Relaxed structures: Na6Ag6Mn6Te11S

A second S atom was put on Te sites at different distances from the first, in S-doped NaAgMnTe2. All runs used one cell of 30 atoms, in which the atoms and the lattice relaxed.

Na6Ag6Mn6Te11S (P31m), spin-polarized, not the ground state, relaxed in HSE06:
{"group": "P31m", "cell": {"a": 7.9, "c": 15.383}, "sites": [["Ag", "1a", 0, 0, 0.1707], ["Ag", "1a", 0, 0, 0.6781], ["Ag", "2b", "1/3", "2/3", 0.1839], ["Ag", "2b", "1/3", "2/3", 0.6784], ["Mn", "3c", 0, 0.3074, 0.3], ["Mn", "3c", 0, 0.3332, 0.7942], ["Na", "3c", 0, 0.6688, 0.0048], ["Na", "3c", 0, 0.6721, 0.4996], ["S", "1a", 0, 0, 0.3516], ["Te", "1a", 0, 0, 0.866], ["Te", "2b", "1/3", "2/3", 0.3685], ["Te", "2b", "1/3", "2/3", 0.8661], ["Te", "3c", 0, 0.3338, 0.6149], ["Te", "3c", 0, 0.3363, 0.1203]]}

Na6Ag6Mn6Te11S (P31m), spin-polarized, not the ground state, relaxed in PBEsol:
{"group": "P31m", "cell": {"a": 7.681, "c": 15.195}, "sites": [["Ag", "1a", 0, 0, 0.3189], ["Ag", "1a", 0, 0, 0.8172], ["Ag", "2b", "1/3", "2/3", 0.3147], ["Ag", "2b", "1/3", "2/3", 0.8099], ["Mn", "3c", 0, 0.6663, 0.2087], ["Mn", "3c", 0, 0.6904, 0.7011], ["Na", "3c", 0, 0.3139, 0.5079], ["Na", "3c", 0, 0.3302, 0.0005], ["S", "1a", 0, 0, 0.6454], ["Te", "1a", 0, 0, 0.1351], ["Te", "2b", "1/3", "2/3", 0.1326], ["Te", "2b", "1/3", "2/3", 0.6297], ["Te", "3c", 0, 0.6628, 0.3855], ["Te", "3c", 0, 0.6643, 0.8787]]}

Na6Ag6Mn6Te11S (P31m), spin-polarized, not the ground state, relaxed in r2SCAN:
{"group": "P31m", "cell": {"a": 7.843, "c": 15.323}, "sites": [["Ag", "1a", 0, 0, 0.1766], ["Ag", "1a", 0, 0, 0.6797], ["Ag", "2b", "1/3", "2/3", 0.186], ["Ag", "2b", "1/3", "2/3", 0.6812], ["Mn", "3c", 0, 0.3081, 0.2995], ["Mn", "3c", 0, 0.3332, 0.7929], ["Na", "3c", 0, 0.6686, 0.0027], ["Na", "3c", 0, 0.6774, 0.4966], ["S", "1a", 0, 0, 0.3541], ["Te", "1a", 0, 0, 0.8662], ["Te", "2b", "1/3", "2/3", 0.3692], ["Te", "2b", "1/3", "2/3", 0.867], ["Te", "3c", 0, 0.3348, 0.6143], ["Te", "3c", 0, 0.3354, 0.1203]]}

Na3Ag3Mn3Te5S (Cm), close pair, spin-polarized, not the ground state, relaxed in HSE06:
{"group": "Cm", "cell": {"a": 7.845, "b": 13.593, "c": 15.242, "beta": 90.04}, "sites": [["Ag", "2a", 0.1682, 0.5, 0.3196], ["Ag", "2a", 0.1765, 0.5, 0.8363], ["Ag", "4b", 0.159, 0.16, 0.8235], ["Ag", "4b", 0.1664, 0.1657, 0.3194], ["Mn", "2a", 0.4765, 0.5, 0.7081], ["Mn", "2a", 0.4997, 0.5, 0.2061], ["Mn", "4b", 0.0005, 0.3334, 0.2027], ["Mn", "4b", 0.0145, 0.3464, 0.7024], ["Na", "2a", 0.2987, 0, 0.9857], ["Na", "2a", 0.3401, 0, 0.5013], ["Na", "4b", 0.3311, 0.3362, 0.5023], ["Na", "4b", 0.3488, 0.3495, 0.9877], ["S", "2a", 0.1698, 0.5, 0.6517], ["S", "2a", 0.4979, 0.5, 0.8678], ["Te", "2a", 0.0008, 0, 0.3871], ["Te", "2a", 0.1676, 0.5, 0.1304], ["Te", "4b", 0.0004, 0.3329, 0.3843], ["Te", "4b", 0.1663, 0.1661, 0.1303], ["Te", "4b", 0.1675, 0.166, 0.6357], ["Te", "4b", 0.4978, 0.1679, 0.8835]]}

Na3Ag3Mn3Te5S (Cm), close pair, spin-polarized, not the ground state, relaxed in PBEsol:
{"group": "Cm", "cell": {"a": 7.636, "b": 13.232, "c": 15.031, "beta": 90.14}, "sites": [["Ag", "2a", 0.1672, 0.5, 0.3162], ["Ag", "2a", 0.1754, 0.5, 0.826], ["Ag", "4b", 0.1574, 0.1591, 0.8186], ["Ag", "4b", 0.1671, 0.1661, 0.3123], ["Mn", "2a", 0, 0, 0.2063], ["Mn", "2a", 0.479, 0.5, 0.71], ["Mn", "4b", 0.0002, 0.3332, 0.2062], ["Mn", "4b", 0.0148, 0.3457, 0.7039], ["Na", "2a", 0.3009, 0, 0.9905], ["Na", "2a", 0.3514, 0, 0.5081], ["Na", "4b", 0.3259, 0.3431, 0.5096], ["Na", "4b", 0.3469, 0.3503, 0.9919], ["S", "2a", 0.1707, 0.5, 0.6495], ["S", "2a", 0.4972, 0.5, 0.8673], ["Te", "2a", 0.0042, 0, 0.3855], ["Te", "2a", 0.1638, 0.5, 0.1308], ["Te", "4b", 0.1678, 0.1679, 0.1284], ["Te", "4b", 0.1686, 0.1662, 0.6347], ["Te", "4b", 0.4973, 0.168, 0.8828], ["Te", "4b", 0.4993, 0.1688, 0.3853]]}

Na3Ag3Mn3Te5S (Cm), close pair, spin-polarized, not the ground state, relaxed in r2SCAN:
{"group": "Cm", "cell": {"a": 7.791, "b": 13.499, "c": 15.172, "beta": 90.09}, "sites": [["Ag", "2a", 0.4907, 0.5, 0.1676], ["Ag", "2a", 0.4988, 0.5, 0.6821], ["Ag", "4b", 0.0088, 0.3406, 0.1782], ["Ag", "4b", 0.4999, 0.1658, 0.6836], ["Mn", "2a", 0.1669, 0.5, 0.7937], ["Mn", "2a", 0.1892, 0.5, 0.2906], ["Mn", "4b", 0.1516, 0.1537, 0.2974], ["Mn", "4b", 0.1664, 0.1666, 0.7958], ["Na", "2a", 0.3226, 0, 0.4961], ["Na", "2a", 0.3671, 0, 0.0124], ["Na", "4b", 0.3189, 0.3496, 0.0108], ["Na", "4b", 0.3375, 0.339, 0.4946], ["S", "2a", 0.1695, 0.5, 0.1312], ["S", "2a", 0.4957, 0.5, 0.3503], ["Te", "2a", 0.0004, 0, 0.87], ["Te", "2a", 0.1647, 0.5, 0.6131], ["Te", "4b", 0, 0.3333, 0.8708], ["Te", "4b", 0.1665, 0.1677, 0.6148], ["Te", "4b", 0.1692, 0.1678, 0.1169], ["Te", "4b", 0.4986, 0.1659, 0.3648]]}

Na3Ag3Mn3Te5S (P31m), middle pair, spin-polarized, not the ground state, relaxed in HSE06:
{"group": "P31m", "cell": {"a": 7.833, "c": 7.656}, "sites": [["Ag", "1a", 0, 0, 0.6597], ["Ag", "2b", "1/3", "2/3", 0.6307], ["Mn", "3c", 0, 0.308, 0.4025], ["Na", "3c", 0, 0.6766, 0.9992], ["S", "1a", 0, 0, 0.296], ["Te", "2b", "1/3", "2/3", 0.2614], ["Te", "3c", 0, 0.3375, 0.7644]]}

Na3Ag3Mn3Te5S (P31m), middle pair, spin-polarized, not the ground state, relaxed in PBEsol:
{"group": "P31m", "cell": {"a": 7.615, "c": 15.102}, "sites": [["Ag", "1a", 0, 0, 0.3214], ["Ag", "1a", 0, 0, 0.8214], ["Ag", "2b", "1/3", "2/3", 0.3085], ["Ag", "2b", "1/3", "2/3", 0.8085], ["Mn", "3c", 0, 0.69, 0.2031], ["Mn", "3c", 0, 0.69, 0.7031], ["Na", "3c", 0, 0.309, 0.0074], ["Na", "3c", 0, 0.3091, 0.5074], ["S", "1a", 0, 0, 0.1468], ["S", "1a", 0, 0, 0.6469], ["Te", "2b", "1/3", "2/3", 0.1282], ["Te", "2b", "1/3", "2/3", 0.6282], ["Te", "3c", 0, 0.6599, 0.8819], ["Te", "3c", 0, 0.6599, 0.3819]]}

Na3Ag3Mn3Te5S (P31m), middle pair, spin-polarized, not the ground state, relaxed in r2SCAN:
{"group": "P31m", "cell": {"a": 7.774, "c": 15.239}, "sites": [["Ag", "1a", 0, 0, 0.3259], ["Ag", "1a", 0, 0, 0.8258], ["Ag", "2b", "1/3", "2/3", 0.3129], ["Ag", "2b", "1/3", "2/3", 0.8129], ["Mn", "3c", 0, 0.6915, 0.2021], ["Mn", "3c", 0, 0.6916, 0.7021], ["Na", "3c", 0, 0.3181, 0.0028], ["Na", "3c", 0, 0.3182, 0.5028], ["S", "1a", 0, 0, 0.146], ["S", "1a", 0, 0, 0.646], ["Te", "2b", "1/3", "2/3", 0.1296], ["Te", "2b", "1/3", "2/3", 0.6296], ["Te", "3c", 0, 0.6621, 0.3825], ["Te", "3c", 0, 0.6621, 0.8825]]}

Na3Ag3Mn3Te5S (P3), far pair, spin-polarized, not the ground state, relaxed in HSE06:
{"group": "P3", "cell": {"a": 7.834, "c": 15.341}, "sites": [["Ag", "1a", 0, 0, 0.1842], ["Ag", "1a", 0, 0, 0.6704], ["Ag", "1b", "1/3", "2/3", 0.1704], ["Ag", "1b", "1/3", "2/3", 0.6842], ["Ag", "1c", "2/3", "1/3", 0.1849], ["Ag", "1c", "2/3", "1/3", 0.6849], ["Mn", "3d", 0.0001, 0.3082, 0.7986], ["Mn", "3d", 0.0252, 0.3585, 0.2986], ["Na", "3d", 0.0025, 0.6727, 0.0011], ["Na", "3d", 0.0062, 0.6692, 0.501], ["S", "1a", 0, 0, 0.8511], ["S", "1b", "1/3", "2/3", 0.3511], ["Te", "1a", 0, 0, 0.3687], ["Te", "1b", "1/3", "2/3", 0.8688], ["Te", "1c", "2/3", "1/3", 0.3692], ["Te", "1c", "2/3", "1/3", 0.8691], ["Te", "3d", 0.334, 0.0037, 0.1179], ["Te", "3d", 0.3371, 0.0007, 0.6179]]}

Na3Ag3Mn3Te5S (P3), far pair, spin-polarized, not the ground state, relaxed in PBEsol:
{"group": "P3", "cell": {"a": 7.62, "c": 15.101}, "sites": [["Ag", "1a", 0, 0, 0.3075], ["Ag", "1a", 0, 0, 0.8075], ["Ag", "1b", "1/3", "2/3", 0.314], ["Ag", "1b", "1/3", "2/3", 0.8175], ["Ag", "1c", "2/3", "1/3", 0.3176], ["Ag", "1c", "2/3", "1/3", 0.8139], ["Mn", "3d", 0.0235, 0.3561, 0.7028], ["Mn", "3d", 0.3561, 0.0236, 0.2029], ["Na", "3d", 0.0175, 0.6623, 0.507], ["Na", "3d", 0.3553, 0.3377, 0.007], ["S", "1b", "1/3", "2/3", 0.6453], ["S", "1c", "2/3", "1/3", 0.1453], ["Te", "1a", 0, 0, 0.1274], ["Te", "1a", 0, 0, 0.6274], ["Te", "1b", "1/3", "2/3", 0.1318], ["Te", "1c", "2/3", "1/3", 0.6317], ["Te", "3d", 0.0012, 0.3294, 0.882], ["Te", "3d", 0.3293, 0.0012, 0.382]]}

Na3Ag3Mn3Te5S (P3), far pair, spin-polarized, not the ground state, relaxed in r2SCAN:
{"group": "P3", "cell": {"a": 7.777, "c": 15.252}, "sites": [["Ag", "1a", 0, 0, 0.3151], ["Ag", "1a", 0, 0, 0.8242], ["Ag", "1b", "1/3", "2/3", 0.3125], ["Ag", "1b", "1/3", "2/3", 0.8124], ["Ag", "1c", "2/3", "1/3", 0.324], ["Ag", "1c", "2/3", "1/3", 0.8152], ["Mn", "3d", 0, 0.6913, 0.7021], ["Mn", "3d", 0.358, 0.3334, 0.2021], ["Na", "3d", 0.3239, 0.0027, 0.5023], ["Na", "3d", 0.343, 0.0123, 0.0024], ["S", "1a", 0, 0, 0.646], ["S", "1c", "2/3", "1/3", 0.146], ["Te", "1a", 0, 0, 0.1311], ["Te", "1b", "1/3", "2/3", 0.1295], ["Te", "1b", "1/3", "2/3", 0.6295], ["Te", "1c", "2/3", "1/3", 0.6311], ["Te", "3d", 0.0022, 0.6656, 0.8825], ["Te", "3d", 0.0032, 0.6677, 0.3825]]}

NaAgMnTe2 (P3m1), spin-polarized, relaxed in HSE06:
{"group": "P3m1", "cell": {"a": 4.598, "c": 7.722}, "sites": [["Ag", "1b", "1/3", "2/3", 0.3563], ["Mn", "1c", "2/3", "1/3", 0.5913], ["Na", "1a", 0, 0, 0.0072], ["Te", "1b", "1/3", "2/3", 0.7314], ["Te", "1c", "2/3", "1/3", 0.2346]]}
